Relaxed structures: Fd-3m NdPt2(100) on Pnma SrSnO3(101)

2 cells of NdPt2(100) on 1 of SrSnO3(101), with [010] along [010]; the film is strained by +4.5% and +4.4% in the plane and −5.7% along its normal. The learned potential PET-MAD placed the film on the substrate, for up to three pairs of terminations. DFT then relaxed up to 6 Å on each side of the interface, with the rest of the substrate held and the rest of the film rigid, and the same atoms of each slab alone.

The interface (12 Nd, 60 O, 24 Pt, 20 Sn and 20 Sr atoms), relaxed in r2SCAN+rVV10:
136
Lattice="8.081 0 0 0 8.0872 0 0 0 43.2" pbc="T T F"
O 0.258 4.17 6.645
O 3.778 4.174 6.647
O 4.309 7.912 6.632
O 7.806 7.91 6.632
Sr 6.062 1.773 6.733
Sr 6.06 6.12 6.765
Sr 2.023 2.265 6.853
Sr 2.019 6.069 6.888
O 2.019 0.289 8.353
O 4.381 2.014 8.478
O 7.738 2.013 8.477
O 6.059 4.418 8.507
Sn 0.012 8.077 8.65
Sn 4.026 8.078 8.65
Sn 4.045 4.041 8.661
Sn 8.075 4.04 8.659
O 2.019 3.67 8.916
O 0.346 6.059 8.905
O 3.693 6.06 8.904
O 6.06 7.787 8.954
Sr 6.059 1.936 10.581
Sr 6.061 5.927 10.639
O 0.281 0.242 10.681
O 3.758 0.243 10.681
O 4.326 3.792 10.69
O 7.793 3.792 10.69
Sr 2.019 2.088 10.836
Sr 2.019 6.191 10.798
O 2.02 4.261 12.389
O 4.323 6.065 12.444
O 7.799 6.065 12.444
O 6.061 0.317 12.489
Sn 0 4.042 12.708
Sn 4.04 4.042 12.708
Sn 0 8.086 12.708
Sn 4.04 8.086 12.708
O 2.02 7.767 12.927
O 0.282 2.019 12.972
O 3.758 2.019 12.972
O 6.061 3.823 13.027
Sr 6.061 1.895 14.646
Sr 6.061 5.98 14.605
O 0.282 4.306 14.729
O 3.758 4.306 14.729
O 4.323 7.822 14.731
O 7.799 7.822 14.731
Sr 2.02 2.146 14.814
Sr 2.02 6.148 14.855
O 2.02 0.218 16.433
O 4.323 2.022 16.488
O 7.799 2.022 16.488
O 6.061 4.361 16.533
Sn 0 4.043 16.752
Sn 4.04 4.043 16.752
Sn 0 8.086 16.752
Sn 4.04 8.086 16.752
O 2.02 3.724 16.971
O 0.282 6.063 17.016
O 3.758 6.063 17.016
O 6.061 7.867 17.071
Sr 6.061 1.937 18.648
Sr 6.061 5.939 18.69
O 0.282 0.263 18.772
O 3.758 0.263 18.772
O 4.323 3.779 18.775
O 7.799 3.779 18.775
Sr 2.02 2.105 18.899
Sr 2.02 6.19 18.858
O 2.021 4.287 20.53
O 6.06 0.301 20.601
O 4.325 6.07 20.551
O 7.8 6.067 20.565
Sn 0.012 0.006 20.798
Sn 4.033 0.007 20.794
Sn 4.058 4.044 20.806
Sn 8.069 4.043 20.796
O 0.291 2.025 20.983
O 3.762 2.022 21.003
O 2.022 7.762 20.966
O 6.064 3.816 21.081
Sr 6.101 1.896 22.712
Sr 6.061 6.084 22.655
Sr 2.023 2.184 22.786
O 0.231 4.177 22.833
O 3.802 4.231 22.835
Sr 2.045 6.073 22.839
O 4.228 7.87 22.831
O 7.863 7.931 22.829
O 2.007 0.523 24.563
O 4.543 2.029 24.631
O 6.047 4.601 24.589
O 7.617 2.002 24.752
O 0.552 6.069 24.846
Sn 3.996 0.007 24.88
O 2.028 3.59 24.925
Sn 4.08 4.022 24.92
Sn 8.039 4.067 24.888
O 6.064 7.661 24.928
Sn 0.041 8.051 24.917
O 3.562 6.043 24.981
Nd 2.024 1.975 26.635
Nd 6.051 6.018 26.63
Nd 6.058 1.894 26.691
Nd 2.005 5.952 26.848
Pt 8.02 3.938 27.541
Pt 4.012 8.047 27.546
Pt 4.154 3.887 27.646
Pt 0.076 8.002 27.637
Pt 1.994 3.931 29.329
Pt 4.088 6.05 29.342
Pt 6.033 7.985 29.342
Pt 0.035 2.011 29.374
Nd 2.997 1.017 30.079
Nd 7.015 5.04 30.07
Pt 4.092 3.94 31.018
Pt 0.051 7.975 31.023
Pt 6.056 1.955 31.121
Pt 2.024 5.997 31.114
Nd 0.984 2.999 32.004
Nd 5.024 7.043 32.004
Pt 4.035 2.01 32.919
Pt 6.02 3.996 32.916
Pt 8.075 6.053 32.919
Pt 1.979 8.039 32.916
Nd 7.044 0.982 33.832
Nd 3.003 5.025 33.832
Pt 2.002 1.98 34.713
Pt 8.05 4.013 34.708
Pt 6.042 6.024 34.713
Pt 4.01 8.057 34.708
Nd 5.031 3.017 36.033
Nd 0.991 7.061 36.033
Pt 6.125 0.055 36.394
Pt 7.973 1.903 36.401
Pt 2.084 4.098 36.394
Pt 3.933 5.946 36.401

The slab of Pnma SrSnO3(101) alone (60 O, 20 Sn and 20 Sr atoms), relaxed in r2SCAN+rVV10:
100
Lattice="8.081 0 0 0 8.0872 0 0 0 32" pbc="T T F"
O 0.258 4.17 6.789
O 3.778 4.174 6.791
O 4.309 7.912 6.777
O 7.806 7.91 6.777
Sr 6.062 1.773 6.877
Sr 6.06 6.12 6.909
Sr 2.023 2.265 6.998
Sr 2.019 6.069 7.033
O 2.019 0.289 8.497
O 4.381 2.014 8.623
O 7.738 2.013 8.622
O 6.059 4.418 8.652
Sn 4.045 4.041 8.805
Sn 8.075 4.04 8.804
Sn 0.012 8.077 8.794
Sn 4.026 8.078 8.794
O 0.346 6.059 9.049
O 3.693 6.06 9.048
O 2.019 3.67 9.061
O 6.06 7.787 9.098
Sr 6.059 1.936 10.725
O 0.281 0.242 10.825
O 3.758 0.243 10.826
O 4.326 3.792 10.835
O 7.793 3.792 10.835
Sr 6.061 5.927 10.784
Sr 2.019 6.191 10.942
Sr 2.019 2.088 10.981
O 2.02 4.261 12.534
O 6.061 0.317 12.634
O 4.323 6.065 12.589
O 7.799 6.065 12.589
Sn 0 4.042 12.853
Sn 4.04 4.042 12.853
Sn 0 8.086 12.853
Sn 4.04 8.086 12.853
O 0.282 2.019 13.117
O 3.758 2.019 13.117
O 2.02 7.767 13.072
O 6.061 3.823 13.172
Sr 6.061 5.98 14.749
Sr 6.061 1.895 14.791
O 0.282 4.306 14.873
O 3.758 4.306 14.873
O 4.323 7.822 14.876
O 7.799 7.822 14.876
Sr 2.02 2.146 14.959
Sr 2.02 6.148 15
O 2.02 0.218 16.578
O 4.323 2.022 16.633
O 7.799 2.022 16.633
O 6.061 4.361 16.677
Sn 0 4.043 16.896
Sn 4.04 4.043 16.896
Sn 0 8.086 16.896
Sn 4.04 8.086 16.896
O 2.02 3.724 17.116
O 0.282 6.063 17.16
O 3.758 6.063 17.16
O 6.061 7.867 17.215
Sr 6.061 1.937 18.793
Sr 6.061 5.939 18.834
O 0.282 0.263 18.917
O 3.758 0.263 18.917
O 4.323 3.779 18.919
O 7.799 3.779 18.919
Sr 2.02 2.105 19.043
Sr 2.02 6.19 19.002
O 2.021 4.276 20.614
O 6.061 0.342 20.733
O 4.339 6.068 20.691
O 7.783 6.068 20.691
Sn 0 0.006 20.93
Sn 4.041 0.006 20.93
Sn 4.043 4.038 20.93
Sn 8.079 4.038 20.93
O 0.303 2.022 21.199
O 3.738 2.022 21.199
O 2.021 7.751 21.163
O 6.061 3.814 21.275
O 0.269 4.289 22.944
O 3.773 4.289 22.944
Sr 6.061 5.981 22.9
O 4.31 7.859 22.949
O 7.812 7.858 22.949
Sr 6.061 1.925 22.959
Sr 2.021 2.094 23.096
Sr 2.021 6.132 23.12
O 2.021 0.147 24.75
O 4.197 2.014 24.752
O 7.926 2.014 24.752
O 6.061 4.176 24.751
Sn 0.023 4.061 24.93
Sn 4.018 4.061 24.93
Sn 4.078 8.054 24.939
Sn 8.045 8.055 24.939
O 0.256 6.059 25.146
O 3.785 6.059 25.146
O 2.021 3.737 25.161
O 6.061 7.884 25.226

The strained slab of Fd-3m NdPt2(100) alone (12 Nd and 24 Pt atoms), relaxed in r2SCAN+rVV10:
36
Lattice="8.081 0 0 0 8.0872 0 0 0 23.04" pbc="T T F"
Nd 1.786 2.218 6.79
Nd 5.83 6.264 6.79
Pt 7.635 0.41 7.133
Pt 3.592 4.457 7.113
Pt 3.804 0.205 7.677
Pt 7.842 4.247 7.677
Nd 5.561 2.488 7.822
Nd 1.534 6.519 7.79
Pt 0.121 1.96 9.372
Pt 2.055 3.892 9.368
Pt 4.161 5.995 9.366
Pt 6.087 7.934 9.374
Nd 3.005 0.992 10.213
Nd 7.058 5.048 10.213
Pt 6.047 2.004 11.094
Pt 4.069 3.982 11.133
Pt 2.006 6.048 11.09
Pt 0.023 8.031 11.138
Nd 1.014 2.994 12.067
Nd 5.054 7.037 12.067
Pt 4.064 2.005 12.982
Pt 6.049 3.991 12.978
Pt 0.024 6.048 12.982
Pt 2.009 8.034 12.978
Nd 7.074 0.977 13.895
Nd 3.033 5.02 13.895
Pt 2.031 1.975 14.775
Pt 8.08 4.008 14.771
Pt 6.072 6.019 14.775
Pt 4.039 8.052 14.771
Nd 5.061 3.012 16.096
Nd 1.02 7.056 16.096
Pt 6.154 0.05 16.457
Pt 8.003 1.898 16.464
Pt 2.114 4.093 16.457
Pt 3.963 5.941 16.464

The interface (12 Nd, 60 O, 24 Pt, 20 Sn and 20 Sr atoms), relaxed in r2SCAN+rVV10:
136
Lattice="8.081 0 0 0 8.0872 0 0 0 44.8" pbc="T T F"
O 0.258 4.17 7.04
O 3.778 4.174 7.042
O 4.309 7.912 7.027
O 7.806 7.91 7.027
Sr 6.062 1.773 7.128
Sr 2.023 2.265 7.248
Sr 6.06 6.12 7.16
Sr 2.019 6.069 7.284
O 2.019 0.289 8.748
O 4.381 2.014 8.873
O 7.738 2.013 8.872
O 6.059 4.418 8.902
Sn 0.012 8.077 9.045
Sn 4.026 8.078 9.045
Sn 4.045 4.041 9.056
Sn 8.075 4.04 9.055
O 2.019 3.67 9.312
O 0.346 6.059 9.3
O 3.693 6.06 9.299
O 6.06 7.787 9.349
Sr 6.059 1.936 10.976
Sr 6.061 5.927 11.035
O 0.281 0.242 11.076
O 3.758 0.243 11.076
O 4.326 3.792 11.085
O 7.793 3.792 11.085
Sr 2.019 2.088 11.231
Sr 2.019 6.191 11.193
O 2.02 4.261 12.784
O 4.323 6.065 12.839
O 7.799 6.065 12.839
O 6.061 0.317 12.884
Sn 0 4.042 13.103
Sn 4.04 4.042 13.103
Sn 0 8.086 13.103
Sn 4.04 8.086 13.103
O 2.02 7.767 13.322
O 0.282 2.019 13.367
O 3.758 2.019 13.367
O 6.061 3.823 13.422
Sr 6.061 1.895 15.041
Sr 6.061 5.98 15
O 0.282 4.306 15.124
O 3.758 4.306 15.124
O 4.323 7.822 15.126
O 7.799 7.822 15.126
Sr 2.02 2.146 15.209
Sr 2.02 6.148 15.25
O 2.02 0.218 16.828
O 4.323 2.022 16.883
O 7.799 2.022 16.883
O 6.061 4.361 16.928
Sn 0 4.043 17.147
Sn 4.04 4.043 17.147
Sn 0 8.086 17.147
Sn 4.04 8.086 17.147
O 2.02 3.724 17.366
O 0.282 6.063 17.411
O 3.758 6.063 17.411
O 6.061 7.867 17.466
Sr 6.061 1.937 19.044
Sr 6.061 5.939 19.085
O 0.282 0.263 19.168
O 3.758 0.263 19.168
O 4.323 3.779 19.17
O 7.799 3.779 19.17
Sr 2.02 2.105 19.294
Sr 2.02 6.19 19.253
O 6.06 0.293 20.938
O 2.018 4.262 20.857
O 4.304 6.059 20.961
O 7.8 6.067 20.967
Sn 4.033 0.011 21.189
Sn 8.078 0.01 21.195
Sn 4.035 4.032 21.189
Sn 8.074 4.034 21.185
O 0.281 2.015 21.434
O 3.741 2.02 21.434
O 2.012 7.758 21.373
O 6.053 3.819 21.469
Sr 6.046 6.051 22.976
Sr 6.051 1.922 23.141
O 0.351 4.208 23.199
O 3.678 4.194 23.236
Sr 2.014 6.099 23.246
O 4.396 7.888 23.199
O 7.716 7.891 23.245
Sr 2.001 2.236 23.264
O 2.024 0.233 24.562
O 6.065 4.276 24.556
O 4.456 1.968 25.153
O 7.603 2.055 25.176
Sn 4.116 4.01 25.25
Sn 7.964 4.062 25.214
Sn 3.942 8.077 25.202
Sn 0.049 8.016 25.255
O 0.46 6.005 25.401
O 3.528 6.111 25.36
O 1.961 3.811 25.61
O 5.992 7.893 25.657
Nd 6.127 1.627 27.059
Nd 2.096 5.613 27.143
Pt 1.36 0.541 27.387
Pt 5.4 4.547 27.404
Pt 3.69 0.597 28.605
Pt 7.699 4.649 28.653
Pt 1.608 2.681 28.874
Pt 5.656 6.719 28.872
Nd 4.275 3.546 29.611
Nd 0.222 7.625 29.596
Pt 5.527 0.775 30.568
Pt 7.612 2.829 30.638
Pt 1.495 4.822 30.571
Pt 3.562 6.883 30.628
Nd 2.416 1.576 31.453
Nd 6.46 5.628 31.453
Pt 7.552 0.713 32.376
Pt 5.531 2.736 32.38
Pt 3.512 4.756 32.376
Pt 1.49 6.78 32.38
Nd 0.409 3.676 33.355
Nd 4.45 7.72 33.355
Pt 1.502 0.729 34.282
Pt 3.544 2.772 34.268
Pt 5.542 4.772 34.282
Pt 7.585 6.815 34.268
Nd 6.408 1.601 35.122
Nd 2.368 5.644 35.122
Pt 3.609 0.755 36.077
Pt 1.533 2.841 36.08
Pt 7.65 4.798 36.077
Pt 5.573 6.885 36.08
Nd 4.568 3.807 37.136
Nd 0.527 7.851 37.136
Pt 7.311 2.501 37.487
Pt 3.271 6.545 37.487

The strained slab of Fd-3m NdPt2(100) alone (12 Nd and 24 Pt atoms), relaxed in r2SCAN+rVV10:
36
Lattice="8.081 0 0 0 8.0872 0 0 0 24" pbc="T T F"
Pt 1.129 0.464 7.014
Pt 5.15 4.527 7.015
Nd 2.341 5.735 7.438
Nd 6.631 1.942 7.451
Pt 1.458 2.798 8.344
Pt 7.484 4.85 8.345
Pt 3.355 0.801 8.447
Pt 5.493 6.754 8.446
Nd 4.194 3.538 9.347
Nd 0.147 7.588 9.346
Pt 5.42 0.732 10.173
Pt 7.454 2.764 10.184
Pt 1.363 4.758 10.218
Pt 3.384 6.778 10.153
Nd 2.249 1.603 11.128
Nd 6.294 5.642 11.127
Pt 7.416 0.701 12.026
Pt 5.395 2.724 12.03
Pt 3.376 4.745 12.026
Pt 1.354 6.768 12.03
Nd 0.273 3.665 13.005
Nd 4.314 7.708 13.005
Pt 1.365 0.717 13.933
Pt 3.408 2.76 13.918
Pt 5.406 4.761 13.933
Pt 7.449 6.804 13.918
Nd 6.272 1.589 14.773
Nd 2.231 5.633 14.773
Pt 3.473 0.743 15.728
Pt 1.397 2.829 15.73
Pt 7.513 4.787 15.728
Pt 5.437 6.873 15.73
Nd 4.431 3.795 16.786
Nd 0.391 7.839 16.786
Pt 7.175 2.489 17.137
Pt 3.135 6.533 17.137

The interface (12 Nd, 60 O, 24 Pt, 20 Sn and 20 Sr atoms), relaxed in r2SCAN+rVV10:
136
Lattice="8.081 0 0 0 8.0872 0 0 0 44.8" pbc="T T F"
O 0.258 4.17 7.104
O 3.778 4.174 7.106
O 4.309 7.912 7.092
O 7.806 7.91 7.092
Sr 6.062 1.773 7.192
Sr 6.06 6.12 7.224
Sr 2.023 2.265 7.312
Sr 2.019 6.069 7.348
O 2.019 0.289 8.812
O 4.381 2.014 8.937
O 7.738 2.013 8.937
O 6.059 4.418 8.967
Sn 4.045 4.041 9.12
Sn 8.075 4.04 9.119
Sn 0.012 8.077 9.109
Sn 4.026 8.078 9.109
O 2.019 3.67 9.376
O 0.346 6.059 9.364
O 3.693 6.06 9.363
O 6.06 7.787 9.413
Sr 6.059 1.936 11.04
O 0.281 0.242 11.14
O 3.758 0.243 11.14
O 4.326 3.792 11.149
O 7.793 3.792 11.15
Sr 6.061 5.927 11.099
Sr 2.019 2.088 11.295
Sr 2.019 6.191 11.257
O 2.02 4.261 12.849
O 6.061 0.317 12.948
O 4.323 6.065 12.904
O 7.799 6.065 12.904
Sn 0 4.042 13.168
Sn 4.04 4.042 13.168
Sn 0 8.086 13.168
Sn 4.04 8.086 13.168
O 0.282 2.019 13.431
O 3.758 2.019 13.431
O 2.02 7.767 13.387
O 6.061 3.823 13.486
Sr 6.061 1.895 15.105
Sr 6.061 5.98 15.064
O 0.282 4.306 15.188
O 3.758 4.306 15.188
O 4.323 7.822 15.191
O 7.799 7.822 15.191
Sr 2.02 2.146 15.273
Sr 2.02 6.148 15.314
O 2.02 0.218 16.892
O 4.323 2.022 16.947
O 7.799 2.022 16.947
O 6.061 4.361 16.992
Sn 0 4.043 17.211
Sn 4.04 4.043 17.211
Sn 0 8.086 17.211
Sn 4.04 8.086 17.211
O 2.02 3.724 17.43
O 0.282 6.063 17.475
O 3.758 6.063 17.475
O 6.061 7.867 17.53
Sr 6.061 1.937 19.108
Sr 6.061 5.939 19.149
O 0.282 0.263 19.232
O 3.758 0.263 19.232
O 4.323 3.779 19.234
O 7.799 3.779 19.234
Sr 2.02 6.19 19.317
Sr 2.02 2.105 19.358
O 2.022 4.242 20.912
O 6.066 0.285 21.022
O 4.313 6.067 21.049
O 7.824 6.071 20.963
Sn 4.042 4.034 21.242
Sn 0 4.055 21.249
Sn 0.011 0.005 21.266
Sn 4.048 0.008 21.259
O 0.254 2.031 21.48
O 3.779 2.012 21.487
O 6.061 3.841 21.547
O 2.037 7.785 21.453
Sr 6.118 6.05 23.043
Sr 6.055 1.896 23.175
Sr 1.963 2.218 23.267
O 3.645 4.168 23.253
O 0.337 4.377 23.278
O 7.812 7.782 23.29
O 4.453 7.909 23.327
Sr 2.003 6.157 23.36
O 7.953 2.047 24.637
O 2.093 0.236 24.653
O 6.032 4.291 24.657
Sn 4.138 4.006 25.212
Sn 0.147 0.12 25.345
Sn 7.965 3.977 25.271
Sn 4.002 8.055 25.317
O 4.609 2.052 25.478
O 3.637 5.961 25.524
O 0.52 6.15 25.598
O 2.149 3.764 25.727
O 6.166 7.976 25.784
Nd 1.877 5.482 27.307
Nd 5.831 1.4 27.514
Pt 0.701 1.992 27.5
Pt 6.913 4.19 27.643
Pt 4.916 6.258 27.6
Pt 2.897 0.223 27.669
Pt 4.82 4.184 29.331
Pt 0.777 0.115 29.359
Pt 2.703 2.222 29.418
Pt 6.789 6.22 29.432
Nd 7.967 3.231 30.09
Nd 3.849 7.214 30.112
Pt 4.869 2.163 31.111
Pt 0.826 6.192 31.128
Pt 6.917 0.117 31.201
Pt 2.883 4.165 31.206
Nd 1.783 1.158 32.022
Nd 5.835 5.199 32.023
Pt 4.859 0.13 32.978
Pt 6.884 2.139 32.987
Pt 0.819 4.174 32.978
Pt 2.844 6.183 32.987
Nd 3.866 3.139 33.816
Nd 7.907 7.183 33.816
Pt 2.735 0.212 34.723
Pt 6.776 4.255 34.723
Pt 0.691 2.306 35.021
Pt 4.731 6.349 35.021
Nd 5.897 1.092 35.76
Nd 1.857 5.136 35.76
Pt 0.715 0.079 36.618
Pt 2.934 2.218 36.628
Pt 4.755 4.123 36.618
Pt 6.974 6.261 36.628
Nd 7.261 3.747 37.621
Nd 3.22 7.791 37.621

The strained slab of Fd-3m NdPt2(100) alone (12 Nd and 24 Pt atoms), relaxed in r2SCAN+rVV10:
36
Lattice="8.081 0 0 0 8.0872 0 0 0 23.04" pbc="T T F"
Pt 2.868 0.146 6.554
Pt 0.705 2.317 6.621
Pt 6.918 4.188 6.556
Pt 4.743 6.368 6.624
Nd 5.861 1.197 7.175
Nd 1.81 5.251 7.174
Pt 0.823 0.209 8.255
Pt 2.811 2.192 8.257
Pt 4.865 4.254 8.253
Pt 6.852 6.237 8.254
Nd 7.821 3.279 9.137
Nd 3.778 7.324 9.137
Pt 4.885 2.18 10
Pt 0.844 6.222 10.001
Pt 6.913 0.142 10.058
Pt 2.873 4.186 10.057
Nd 1.741 1.273 11.001
Nd 5.782 5.316 10.999
Pt 4.886 0.151 11.896
Pt 6.911 2.16 11.905
Pt 0.845 4.195 11.896
Pt 2.87 6.204 11.905
Nd 3.893 3.16 12.734
Nd 7.933 7.204 12.734
Pt 2.761 0.233 13.641
Pt 6.802 4.276 13.641
Pt 0.717 2.327 13.939
Pt 4.758 6.37 13.939
Nd 5.923 1.113 14.678
Nd 1.883 5.157 14.678
Pt 0.742 0.1 15.536
Pt 2.96 2.239 15.546
Pt 4.782 4.144 15.536
Pt 7.001 6.283 15.546
Nd 7.287 3.769 16.539
Nd 3.247 7.812 16.539
